Relaxed structures: I41md TaP(001) on Pmn21 Cu2MgSiSe4(010)

10 cells of TaP(001) on 2 of Cu2MgSiSe4(010), with [010] along [001]; the film is strained by −2.1% and −4.6% in the plane and +3.4% along its normal. The learned potential PET-MAD placed the film on the substrate, for up to three pairs of terminations. DFT then relaxed up to 6 Å on each side of the interface, with the rest of the substrate held and the rest of the film rigid, and the same atoms of each slab alone.

The interface (32 Cu, 16 Mg, 50 P, 64 Se, 16 Si and 50 Ta atoms), relaxed in r2SCAN+rVV10:
228
Lattice="6.4949 0 0 0 15.832 0 0 0 53.76" pbc="T T F"
Se 0.754 1.826 7.08
Se 0.754 6.089 7.081
Se 0.754 9.742 7.08
Se 0.754 14.005 7.081
Cu 2.919 1.978 7.899
Cu 2.916 5.929 7.903
Cu 2.919 9.895 7.899
Cu 2.916 13.845 7.903
Se 4.203 7.912 8.048
Se 4.203 15.828 8.048
Si 0.026 0 8.24
Si 0.026 7.916 8.24
Mg 0.155 3.958 8.418
Mg 0.155 11.874 8.418
Se 4.016 3.956 8.525
Se 4.016 11.872 8.525
Se 0.713 0.002 10.448
Se 0.713 7.918 10.448
Mg 3.303 -0.001 10.473
Mg 3.303 7.915 10.473
Si 3.295 3.958 10.698
Si 3.295 11.874 10.698
Se 1.009 3.958 10.83
Se 1.009 11.874 10.83
Cu 6.491 1.954 11.645
Cu 6.491 5.962 11.645
Cu 6.491 9.87 11.645
Cu 6.491 13.878 11.645
Se 4.105 2.12 11.783
Se 4.105 5.796 11.783
Se 4.105 10.036 11.783
Se 4.105 13.712 11.783
Se 0.858 1.838 13.917
Se 0.858 6.078 13.917
Se 0.858 9.754 13.917
Se 0.858 13.994 13.917
Cu 3.244 2.004 14.054
Cu 3.244 5.912 14.054
Cu 3.244 9.92 14.054
Cu 3.244 13.828 14.054
Se 4.258 0 14.904
Se 4.258 7.916 14.904
Si 0.057 0 15.035
Si 0.057 7.916 15.035
Mg 0.078 3.958 15.187
Se 3.992 3.958 15.242
Mg 0.078 11.874 15.187
Se 3.992 11.874 15.242
Se 0.745 0 17.22
Se 0.745 7.916 17.22
Mg 3.325 0 17.274
Mg 3.325 7.916 17.274
Si 3.304 3.958 17.427
Si 3.304 11.874 17.427
Se 1.01 3.958 17.557
Se 1.01 11.874 17.557
Cu 6.491 1.954 18.408
Cu 6.491 5.962 18.408
Cu 6.491 9.87 18.408
Cu 6.491 13.878 18.408
Se 4.105 2.12 18.545
Se 4.105 5.796 18.545
Se 4.105 10.036 18.545
Se 4.105 13.712 18.545
Se 0.858 1.838 20.679
Se 0.858 6.078 20.679
Se 0.858 9.754 20.679
Se 0.858 13.994 20.679
Cu 3.244 2.004 20.816
Cu 3.244 5.912 20.816
Cu 3.244 9.92 20.816
Cu 3.244 13.828 20.816
Se 4.258 0 21.667
Se 4.258 7.916 21.667
Si 0.057 0 21.797
Si 0.057 7.916 21.797
Mg 0.078 3.958 21.95
Se 3.992 3.958 22.005
Mg 0.078 11.874 21.95
Se 3.992 11.874 22.005
Se 0.745 0 23.982
Mg 3.325 0 24.037
Se 0.745 7.916 23.982
Mg 3.325 7.916 24.037
Si 3.304 3.958 24.19
Si 3.304 11.874 24.19
Se 1.01 3.958 24.32
Se 1.01 11.874 24.32
Cu 6.491 1.954 25.171
Cu 6.491 5.962 25.171
Cu 6.491 9.87 25.171
Cu 6.491 13.878 25.171
Se 4.105 2.12 25.308
Se 4.105 5.796 25.308
Se 4.105 10.036 25.308
Se 4.105 13.712 25.308
Se 0.957 1.95 27.441
Se 0.957 6.008 27.4
Se 0.908 13.855 27.401
Se 0.878 9.943 27.459
Cu 3.348 2.131 27.643
Cu 3.349 5.825 27.636
Cu 3.276 10.172 27.695
Cu 3.326 13.554 27.73
Se 4.352 15.775 27.989
Se 4.351 8.003 28.102
Si 0.136 7.942 28.311
Si 0.117 15.82 28.281
Se 4.472 3.978 28.734
Mg 6.427 11.94 28.985
Mg 0.584 4.005 29.252
Se 3.893 11.95 29.484
Mg 3.187 0.45 30.143
Mg 3.384 7.648 30.382
Se 0.84 7.851 30.448
Se 0.752 15.639 30.428
Si 3.021 3.974 30.527
Se 0.578 11.679 31.655
Se 3.71 2.203 31.925
Si 3.791 12.44 31.932
Se 3.743 5.679 31.968
Se 3.844 14.765 32.07
Se 3.816 9.299 32.207
Cu 0.218 9.438 32.204
Cu 0.433 13.947 32.262
Se 0.379 3.864 32.371
Cu 0.377 0.56 32.614
Cu 0.359 7.075 32.63
Ta 2.098 11.739 33.876
Ta 5.429 11.725 33.883
Ta 2.032 2.291 34.052
Ta 5.405 2.307 34.091
Ta 2.033 5.408 34.08
Ta 5.394 5.388 34.121
Ta 2.109 8.597 34.175
Ta 2.107 14.891 34.163
Ta 5.379 14.885 34.212
Ta 5.341 8.588 34.256
P 3.723 0.7 35.045
P 3.741 13.237 35.037
P 0.493 0.692 35.113
P 3.705 3.835 35.067
P 0.487 6.978 35.145
P 3.707 6.97 35.095
P 0.507 10.182 35.095
P 3.729 10.251 35.11
P 0.509 13.254 35.079
P 0.486 3.838 35.227
Ta 2.115 0.665 36.99
Ta 5.355 0.667 36.987
Ta 2.125 3.828 37.028
Ta 5.33 3.829 37.022
Ta 2.109 6.989 37.02
Ta 5.351 6.986 37.018
Ta 2.111 10.171 37.006
Ta 5.368 10.172 37.002
Ta 2.122 13.317 36.982
Ta 5.362 13.314 36.978
P 0.483 2.243 38.033
P 3.733 2.232 38.031
P 0.481 5.405 38.042
P 3.729 5.418 38.04
P 0.485 8.575 38.027
P 3.738 8.586 38.023
P 0.493 11.752 38.031
P 3.741 11.751 38.027
P 0.489 14.91 38.012
P 3.74 14.905 38.012
Ta 0.487 0.662 39.96
Ta 3.734 0.662 39.96
Ta 0.487 3.828 39.96
Ta 3.734 3.828 39.96
Ta 0.487 6.994 39.96
Ta 3.734 6.994 39.96
Ta 0.487 10.161 39.96
Ta 3.734 10.161 39.96
Ta 0.487 13.327 39.96
Ta 3.734 13.327 39.96
P 2.111 2.245 40.969
P 5.358 2.245 40.969
P 2.111 5.411 40.969
P 5.358 5.411 40.969
P 2.111 8.578 40.969
P 5.358 8.578 40.969
P 2.111 11.744 40.969
P 5.358 11.744 40.969
P 2.111 14.91 40.969
P 5.358 14.91 40.969
Ta 0.488 2.236 42.864
Ta 3.735 2.236 42.864
Ta 0.488 5.403 42.864
Ta 3.735 5.403 42.864
Ta 0.488 8.569 42.864
Ta 3.735 8.569 42.864
Ta 0.488 11.736 42.864
Ta 3.735 11.736 42.864
Ta 0.488 14.902 42.864
Ta 3.735 14.902 42.864
P 2.112 0.654 43.882
P 5.36 0.654 43.882
P 2.112 3.82 43.882
P 5.36 3.82 43.882
P 2.112 6.987 43.882
P 5.36 6.987 43.882
P 2.112 10.153 43.882
P 5.36 10.153 43.882
P 2.112 13.32 43.882
P 5.36 13.32 43.882
Ta 2.114 2.234 45.835
Ta 5.361 2.234 45.835
Ta 2.114 5.401 45.835
Ta 5.361 5.401 45.835
Ta 2.114 8.567 45.835
Ta 5.361 8.567 45.835
Ta 2.114 11.734 45.835
Ta 5.361 11.734 45.835
Ta 2.114 14.9 45.835
Ta 5.361 14.9 45.835
P 0.488 0.653 46.832
P 3.735 0.653 46.832
P 0.488 3.82 46.832
P 3.735 3.82 46.832
P 0.488 6.986 46.832
P 3.735 6.986 46.832
P 0.488 10.153 46.832
P 3.735 10.153 46.832
P 0.488 13.319 46.832
P 3.735 13.319 46.832

The strained slab of I41md TaP(001) alone (50 P and 50 Ta atoms), relaxed in r2SCAN+rVV10:
100
Lattice="6.4949 0 0 0 15.832 0 0 0 25.6" pbc="T T F"
Ta 2.203 2.273 6.427
Ta 5.449 2.273 6.427
Ta 2.201 5.44 6.427
Ta 5.45 5.44 6.427
Ta 2.202 8.606 6.427
Ta 5.449 8.606 6.427
Ta 2.201 11.772 6.427
Ta 5.45 11.772 6.427
Ta 2.203 14.939 6.427
Ta 5.448 14.939 6.427
P 0.578 0.69 7.34
P 3.826 0.69 7.341
P 0.578 3.856 7.341
P 3.826 3.857 7.341
P 0.578 7.023 7.341
P 3.826 7.023 7.341
P 0.578 10.189 7.341
P 3.826 10.19 7.341
P 0.578 13.356 7.34
P 3.826 13.355 7.341
Ta 2.202 0.69 9.243
Ta 5.449 0.69 9.243
Ta 2.202 3.856 9.242
Ta 5.449 3.856 9.242
Ta 2.202 7.023 9.243
Ta 5.449 7.023 9.243
Ta 2.202 10.189 9.243
Ta 5.449 10.189 9.243
Ta 2.202 13.356 9.242
Ta 5.449 13.356 9.242
P 0.578 2.273 10.272
P 3.826 2.273 10.272
P 0.578 5.44 10.272
P 3.826 5.44 10.272
P 0.578 8.606 10.272
P 3.826 8.606 10.272
P 0.578 11.772 10.272
P 3.826 11.772 10.272
P 0.578 14.939 10.272
P 3.826 14.939 10.272
Ta 0.579 0.69 12.2
Ta 3.826 0.69 12.2
Ta 0.579 3.856 12.2
Ta 3.826 3.856 12.2
Ta 0.579 7.023 12.2
Ta 3.826 7.023 12.2
Ta 0.579 10.189 12.2
Ta 3.826 10.189 12.2
Ta 0.579 13.356 12.2
Ta 3.826 13.356 12.2
P 2.202 2.273 13.208
P 5.45 2.273 13.208
P 2.202 5.44 13.208
P 5.45 5.44 13.208
P 2.202 8.606 13.208
P 5.45 8.606 13.208
P 2.202 11.772 13.208
P 5.45 11.772 13.208
P 2.202 14.939 13.208
P 5.45 14.939 13.208
Ta 0.579 2.265 15.103
Ta 3.827 2.265 15.103
Ta 0.579 5.431 15.103
Ta 3.827 5.431 15.103
Ta 0.579 8.598 15.103
Ta 3.827 8.598 15.103
Ta 0.579 11.764 15.103
Ta 3.827 11.764 15.103
Ta 0.579 14.93 15.103
Ta 3.827 14.93 15.103
P 2.204 0.682 16.121
P 5.451 0.682 16.121
P 2.204 3.849 16.121
P 5.451 3.849 16.121
P 2.204 7.015 16.121
P 5.451 7.015 16.121
P 2.204 10.182 16.121
P 5.451 10.182 16.121
P 2.204 13.348 16.121
P 5.451 13.348 16.121
Ta 2.205 2.263 18.074
Ta 5.452 2.263 18.074
Ta 2.205 5.429 18.074
Ta 5.452 5.429 18.074
Ta 2.205 8.596 18.074
Ta 5.452 8.596 18.074
Ta 2.205 11.762 18.074
Ta 5.452 11.762 18.074
Ta 2.205 14.928 18.074
Ta 5.452 14.928 18.074
P 0.579 0.682 19.071
P 3.827 0.682 19.071
P 0.579 3.848 19.071
P 3.827 3.848 19.071
P 0.579 7.015 19.071
P 3.827 7.015 19.071
P 0.579 10.181 19.071
P 3.827 10.181 19.071
P 0.579 13.347 19.071
P 3.827 13.347 19.071
